Relaxed structures from a DFT study of gaseous ZnEt(nPr); name: ethyl(propyl)zinc

They can include metastable forms and fragments. An ion may have rearranged or come apart. Learned potentials proposed many of the starting structures.

The neutral form of ZnEt(nPr) (5 C, 12 H and 1 Zn atoms, singlet), relaxed in ωB97X-D3(BJ):
18
pbc="F F F"
Zn -0.872 -0.528 0.572
C -2.213 1.355 -1.243
C -2.486 0.305 -0.153
H -1.59 2.185 -0.868
H -1.679 0.923 -2.106
H -3.143 1.805 -1.634
H -3.145 -0.487 -0.552
H -3.053 0.765 0.677
C 2.199 -0.103 -0.469
C 2.022 -0.471 1.005
C 0.773 -1.33 1.264
H 3.121 0.473 -0.645
H 1.355 0.51 -0.835
H 2.243 -1.008 -1.099
H 2.931 -0.996 1.352
H 1.971 0.457 1.603
H 0.665 -1.534 2.344
H 0.902 -2.32 0.788

The cation of ZnEt(nPr) (5 C, 12 H and 1 Zn atoms, charge +1, doublet), relaxed in ωB97X-D3(BJ):
18
pbc="F F F"
Zn -0.537 -0.761 0.681
C -0.467 -1.911 -2.031
C -1.055 -2.218 -0.68
H -0.777 -2.722 -2.72
H 0.633 -1.902 -2.029
H -0.843 -0.971 -2.461
H -2.153 -2.159 -0.604
H -0.655 -3.106 -0.167
C 0.599 2.074 -0.09
C 1.055 1.56 1.275
C 0.038 0.716 1.998
H 1.336 2.764 -0.524
H 0.481 1.241 -0.812
H -0.364 2.605 -0.022
H 2.019 1.03 1.199
H 1.247 2.424 1.945
H -0.943 1.188 2.17
H 0.387 0.148 2.873
